Relaxed structures from a DFT study of Mo(NH)(OH) adsorbed on Mo/N-terminated β-Mo2N(001)

They can include metastable forms and reference structures, such as a clean host or a free molecule. Learned potentials proposed many of the starting structures, and made any amorphous part.

A slab (H2Mo73N37O), relaxed in rev-vdW-DF2 with the first 72 atoms held:
113
Lattice="12.0037 0 0 -3.0009 9.0027 0 0 0 27.5" pbc="T T F"
Mo 1.511 1.5 6
Mo 7.512 1.5 6
Mo -1.49 4.501 6
Mo 4.511 4.501 6
Mo 1.51 7.502 6
Mo 7.512 7.502 6
N 0.01 0 6.094
N 6.012 0 6.094
N 3.011 3.001 6.094
N 9.013 3.001 6.094
N 0.01 6.002 6.094
N 6.012 6.002 6.094
Mo 4.511 1.5 6.189
Mo 10.513 1.5 6.189
Mo 1.511 4.501 6.189
Mo 7.512 4.501 6.189
Mo -1.49 7.502 6.189
Mo 4.511 7.502 6.189
Mo 3.011 0 7.997
Mo 9.013 0 7.997
Mo 0.01 3.001 7.997
Mo 6.012 3.001 7.997
Mo 3.011 6.002 7.997
Mo 9.013 6.002 7.997
N 1.511 1.5 8.091
N 7.512 1.5 8.091
N -1.49 4.501 8.091
N 4.511 4.501 8.091
N 1.51 7.502 8.091
N 7.512 7.502 8.091
Mo 0.01 0 8.185
Mo 6.012 0 8.185
Mo 3.011 3.001 8.185
Mo 9.013 3.001 8.185
Mo 0.01 6.002 8.185
Mo 6.012 6.002 8.185
Mo 4.511 1.5 9.993
Mo 10.513 1.5 9.993
Mo 1.511 4.501 9.993
Mo 7.512 4.501 9.993
Mo -1.49 7.502 9.993
Mo 4.511 7.502 9.993
N 3.011 0 10.088
N 9.013 0 10.088
N 0.01 3.001 10.088
N 6.012 3.001 10.088
N 3.011 6.002 10.088
N 9.013 6.002 10.088
Mo 1.511 1.5 10.182
Mo 7.512 1.5 10.182
Mo -1.49 4.501 10.182
Mo 4.511 4.501 10.182
Mo 1.51 7.502 10.182
Mo 7.512 7.502 10.182
Mo 0.01 0 11.99
Mo 6.012 0 11.99
Mo 3.011 3.001 11.99
Mo 9.013 3.001 11.99
Mo 0.01 6.002 11.99
Mo 6.012 6.002 11.99
N 4.511 1.5 12.084
N 10.513 1.5 12.084
N 1.511 4.501 12.084
N 7.512 4.501 12.084
N -1.49 7.502 12.084
N 4.511 7.502 12.084
Mo 3.011 0 12.178
Mo 9.013 0 12.178
Mo 0.01 3.001 12.178
Mo 6.012 3.001 12.178
Mo 3.011 6.002 12.178
Mo 9.013 6.002 12.178
N 8.999 3.013 14.049
N 0.024 5.983 14.048
N 6.014 0.005 14.055
Mo 1.518 1.47 14.132
N 3.014 2.997 14.051
Mo 10.484 4.503 14.13
N 6.001 6.026 14.052
N -2.977 8.993 14.054
Mo 7.516 1.526 14.159
Mo 10.51 1.501 14.238
Mo 4.5 4.51 14.15
Mo 1.523 7.491 14.151
Mo 7.529 7.516 14.164
Mo 4.511 1.497 14.258
Mo 1.561 4.539 14.251
Mo 7.514 4.524 14.25
Mo -1.491 7.485 14.251
Mo 4.469 7.47 14.256
Mo 3.051 3.006 16.044
Mo 6.014 3.001 15.984
Mo 6.01 5.946 16.042
Mo 0.01 6.037 16.038
Mo 3.011 5.999 15.983
Mo 9.009 6.007 15.985
Mo 0.01 8.999 15.981
Mo 2.969 8.99 16.049
Mo 5.999 8.995 16.042
Mo 11.911 0.092 16.111
Mo 9.119 2.911 16.118
Mo 0.019 2.996 16.077
N 1.573 1.469 16.257
N 7.447 1.515 16.282
N 4.502 4.506 16.347
N -1.508 4.561 16.256
N 1.517 7.486 16.346
N 7.503 7.454 16.296
Mo 10.493 1.543 17.871
N -0.162 2.805 18.134
O 9.108 0.107 18.2
H 6.297 8.251 18.619
H 0.487 3.183 18.828

A slab (H2Mo73N37O), relaxed in rev-vdW-DF2 with the first 72 atoms held:
113
Lattice="12.0037 0 0 -3.0009 9.0027 0 0 0 27.5" pbc="T T F"
Mo 1.511 1.5 6
Mo 7.512 1.5 6
Mo -1.49 4.501 6
Mo 4.511 4.501 6
Mo 1.51 7.502 6
Mo 7.512 7.502 6
N 0.01 0 6.094
N 6.012 0 6.094
N 3.011 3.001 6.094
N 9.013 3.001 6.094
N 0.01 6.002 6.094
N 6.012 6.002 6.094
Mo 4.511 1.5 6.189
Mo 10.513 1.5 6.189
Mo 1.511 4.501 6.189
Mo 7.512 4.501 6.189
Mo -1.49 7.502 6.189
Mo 4.511 7.502 6.189
Mo 3.011 0 7.997
Mo 9.013 0 7.997
Mo 0.01 3.001 7.997
Mo 6.012 3.001 7.997
Mo 3.011 6.002 7.997
Mo 9.013 6.002 7.997
N 1.511 1.5 8.091
N 7.512 1.5 8.091
N -1.49 4.501 8.091
N 4.511 4.501 8.091
N 1.51 7.502 8.091
N 7.512 7.502 8.091
Mo 0.01 0 8.185
Mo 6.012 0 8.185
Mo 3.011 3.001 8.185
Mo 9.013 3.001 8.185
Mo 0.01 6.002 8.185
Mo 6.012 6.002 8.185
Mo 4.511 1.5 9.993
Mo 10.513 1.5 9.993
Mo 1.511 4.501 9.993
Mo 7.512 4.501 9.993
Mo -1.49 7.502 9.993
Mo 4.511 7.502 9.993
N 3.011 0 10.088
N 9.013 0 10.088
N 0.01 3.001 10.088
N 6.012 3.001 10.088
N 3.011 6.002 10.088
N 9.013 6.002 10.088
Mo 1.511 1.5 10.182
Mo 7.512 1.5 10.182
Mo -1.49 4.501 10.182
Mo 4.511 4.501 10.182
Mo 1.51 7.502 10.182
Mo 7.512 7.502 10.182
Mo 0.01 0 11.99
Mo 6.012 0 11.99
Mo 3.011 3.001 11.99
Mo 9.013 3.001 11.99
Mo 0.01 6.002 11.99
Mo 6.012 6.002 11.99
N 4.511 1.5 12.084
N 10.513 1.5 12.084
N 1.511 4.501 12.084
N 7.512 4.501 12.084
N -1.49 7.502 12.084
N 4.511 7.502 12.084
Mo 3.011 0 12.178
Mo 9.013 0 12.178
Mo 0.01 3.001 12.178
Mo 6.012 3.001 12.178
Mo 3.011 6.002 12.178
Mo 9.013 6.002 12.178
N 3.009 3 14.049
N 9.012 3.008 14.031
N -2.988 8.997 14.023
N 6.014 0.006 14.06
Mo 1.515 1.476 14.088
Mo 10.505 4.488 14.141
N 0.021 5.993 14.053
N 5.997 6.011 14.055
Mo 7.513 7.534 14.142
Mo 7.54 1.502 14.166
Mo 10.494 1.476 14.248
Mo 4.497 4.51 14.161
Mo 1.565 4.554 14.235
Mo 1.522 7.495 14.163
Mo 4.473 7.479 14.25
Mo 4.5 1.495 14.263
Mo 7.512 4.523 14.252
Mo -1.488 7.489 14.256
Mo 3.018 -0.001 15.976
Mo 3.038 3.03 16.049
Mo 5.989 3.009 15.972
Mo 0.018 6.025 16.046
Mo 3.008 6.002 15.99
Mo 6.015 5.984 16.047
Mo 9.014 5.999 15.975
Mo 5.977 0.007 16.057
Mo 9.104 0.109 16.083
Mo -0.087 2.882 16.129
Mo 9.004 2.983 16.113
Mo 11.958 0.01 16.157
N 1.571 1.499 16.2
N 7.451 1.508 16.294
N -1.489 4.554 16.269
N 7.488 7.462 16.274
N 4.507 4.524 16.352
N 1.521 7.492 16.353
Mo 10.666 1.643 17.948
N 11.832 0.203 18.216
O 9.143 2.929 18.277
H 8.318 2.697 18.739
H 9.038 8.513 18.94

A slab (H2Mo73N37O), relaxed in rev-vdW-DF2 with the first 72 atoms held:
113
Lattice="12.0037 0 0 -3.0009 9.0027 0 0 0 27.5" pbc="T T F"
Mo 1.511 1.5 6
Mo 7.512 1.5 6
Mo -1.49 4.501 6
Mo 4.511 4.501 6
Mo 1.51 7.502 6
Mo 7.512 7.502 6
N 0.01 0 6.094
N 6.012 0 6.094
N 3.011 3.001 6.094
N 9.013 3.001 6.094
N 0.01 6.002 6.094
N 6.012 6.002 6.094
Mo 4.511 1.5 6.189
Mo 10.513 1.5 6.189
Mo 1.511 4.501 6.189
Mo 7.512 4.501 6.189
Mo -1.49 7.502 6.189
Mo 4.511 7.502 6.189
Mo 3.011 0 7.997
Mo 9.013 0 7.997
Mo 0.01 3.001 7.997
Mo 6.012 3.001 7.997
Mo 3.011 6.002 7.997
Mo 9.013 6.002 7.997
N 1.511 1.5 8.091
N 7.512 1.5 8.091
N -1.49 4.501 8.091
N 4.511 4.501 8.091
N 1.51 7.502 8.091
N 7.512 7.502 8.091
Mo 0.01 0 8.185
Mo 6.012 0 8.185
Mo 3.011 3.001 8.185
Mo 9.013 3.001 8.185
Mo 0.01 6.002 8.185
Mo 6.012 6.002 8.185
Mo 4.511 1.5 9.993
Mo 10.513 1.5 9.993
Mo 1.511 4.501 9.993
Mo 7.512 4.501 9.993
Mo -1.49 7.502 9.993
Mo 4.511 7.502 9.993
N 3.011 0 10.088
N 9.013 0 10.088
N 0.01 3.001 10.088
N 6.012 3.001 10.088
N 3.011 6.002 10.088
N 9.013 6.002 10.088
Mo 1.511 1.5 10.182
Mo 7.512 1.5 10.182
Mo -1.49 4.501 10.182
Mo 4.511 4.501 10.182
Mo 1.51 7.502 10.182
Mo 7.512 7.502 10.182
Mo 0.01 0 11.99
Mo 6.012 0 11.99
Mo 3.011 3.001 11.99
Mo 9.013 3.001 11.99
Mo 0.01 6.002 11.99
Mo 6.012 6.002 11.99
N 4.511 1.5 12.084
N 10.513 1.5 12.084
N 1.511 4.501 12.084
N 7.512 4.501 12.084
N -1.49 7.502 12.084
N 4.511 7.502 12.084
Mo 3.011 0 12.178
Mo 9.013 0 12.178
Mo 0.01 3.001 12.178
Mo 6.012 3.001 12.178
Mo 3.011 6.002 12.178
Mo 9.013 6.002 12.178
N -2.988 8.997 14.045
N 3.016 8.987 14.031
Mo 1.513 1.492 14.08
Mo 7.514 1.477 14.145
N 3.005 3.002 14.056
N 9.01 2.993 14.054
Mo 4.477 4.491 14.143
N 0.003 6.008 14.066
N 6.03 5.988 14.055
Mo 4.491 1.466 14.237
Mo -1.507 4.519 14.164
Mo 7.584 4.553 14.231
Mo 1.498 7.536 14.166
Mo 4.524 7.477 14.247
Mo 7.526 7.501 14.163
Mo 10.511 1.498 14.256
Mo 1.535 4.507 14.269
Mo -1.51 7.486 14.264
Mo -0.014 3.025 15.966
Mo 6.005 2.98 16.036
Mo 3.02 5.994 15.998
Mo 6.011 6.005 16.045
Mo 9.017 6.004 15.987
Mo 6.023 9 15.986
Mo 8.943 8.974 16.045
Mo 3.064 0.146 16.088
N 1.393 1.52 16.145
Mo 3.113 2.919 16.141
Mo 9.075 3.009 16.05
Mo 0.037 5.982 16.055
Mo 2.953 8.941 16.099
N 7.599 1.481 16.272
N 4.505 4.567 16.309
N 1.485 7.45 16.338
N -1.493 4.537 16.356
N 7.503 7.464 16.355
N 3.329 1.598 17.839
Mo 5.244 1.587 17.899
H 2.609 1.544 18.566
O 6.348 1.63 19.442
H 7.283 1.895 19.439

A slab (H2Mo73N37O), relaxed in rev-vdW-DF2 with the first 72 atoms held:
113
Lattice="12.0037 0 0 -3.0009 9.0027 0 0 0 27.5" pbc="T T F"
Mo 1.511 1.5 6
Mo 7.512 1.5 6
Mo -1.49 4.501 6
Mo 4.511 4.501 6
Mo 1.51 7.502 6
Mo 7.512 7.502 6
N 0.01 0 6.094
N 6.012 0 6.094
N 3.011 3.001 6.094
N 9.013 3.001 6.094
N 0.01 6.002 6.094
N 6.012 6.002 6.094
Mo 4.511 1.5 6.189
Mo 10.513 1.5 6.189
Mo 1.511 4.501 6.189
Mo 7.512 4.501 6.189
Mo -1.49 7.502 6.189
Mo 4.511 7.502 6.189
Mo 3.011 0 7.997
Mo 9.013 0 7.997
Mo 0.01 3.001 7.997
Mo 6.012 3.001 7.997
Mo 3.011 6.002 7.997
Mo 9.013 6.002 7.997
N 1.511 1.5 8.091
N 7.512 1.5 8.091
N -1.49 4.501 8.091
N 4.511 4.501 8.091
N 1.51 7.502 8.091
N 7.512 7.502 8.091
Mo 0.01 0 8.185
Mo 6.012 0 8.185
Mo 3.011 3.001 8.185
Mo 9.013 3.001 8.185
Mo 0.01 6.002 8.185
Mo 6.012 6.002 8.185
Mo 4.511 1.5 9.993
Mo 10.513 1.5 9.993
Mo 1.511 4.501 9.993
Mo 7.512 4.501 9.993
Mo -1.49 7.502 9.993
Mo 4.511 7.502 9.993
N 3.011 0 10.088
N 9.013 0 10.088
N 0.01 3.001 10.088
N 6.012 3.001 10.088
N 3.011 6.002 10.088
N 9.013 6.002 10.088
Mo 1.511 1.5 10.182
Mo 7.512 1.5 10.182
Mo -1.49 4.501 10.182
Mo 4.511 4.501 10.182
Mo 1.51 7.502 10.182
Mo 7.512 7.502 10.182
Mo 0.01 0 11.99
Mo 6.012 0 11.99
Mo 3.011 3.001 11.99
Mo 9.013 3.001 11.99
Mo 0.01 6.002 11.99
Mo 6.012 6.002 11.99
N 4.511 1.5 12.084
N 10.513 1.5 12.084
N 1.511 4.501 12.084
N 7.512 4.501 12.084
N -1.49 7.502 12.084
N 4.511 7.502 12.084
Mo 3.011 0 12.178
Mo 9.013 0 12.178
Mo 0.01 3.001 12.178
Mo 6.012 3.001 12.178
Mo 3.011 6.002 12.178
Mo 9.013 6.002 12.178
Mo 4.534 4.494 13.892
N 0.018 0.015 14.074
Mo 7.574 1.435 14.108
N 3.017 3.017 14.089
N 9.013 2.997 14.055
N -0.002 6.017 14.062
N 6.012 6.007 14.067
N 3.015 9 14.055
Mo 1.547 1.515 14.198
Mo -1.5 4.501 14.172
Mo 1.489 7.526 14.168
Mo 7.518 7.493 14.165
Mo 4.476 1.48 14.266
Mo 10.498 1.497 14.271
Mo 1.472 4.495 14.254
Mo 7.519 4.536 14.26
Mo -1.491 7.52 14.273
Mo 4.545 7.533 14.26
N 4.508 4.503 15.883
Mo 2.998 0.005 16.02
Mo 5.991 0 16.044
Mo 9.004 0.002 16.004
Mo -0.025 3 15.988
Mo 6.005 2.973 16.012
Mo 8.959 3.029 16.046
Mo 2.945 5.909 16.031
Mo 9.005 6.002 15.995
Mo 11.995 0.007 16.065
Mo 2.911 3.002 16.137
Mo -0.003 6.011 16.055
Mo 6.041 6.082 16.114
N 7.522 1.473 16.313
N 10.496 4.501 16.339
N 1.476 7.522 16.341
N 1.455 1.476 16.388
N 7.534 7.527 16.381
N 2.882 4.535 17.679
Mo 4.894 4.394 17.911
H 2.21 4.583 18.452
O 5.758 4.181 19.553
H 6.435 3.719 20.066
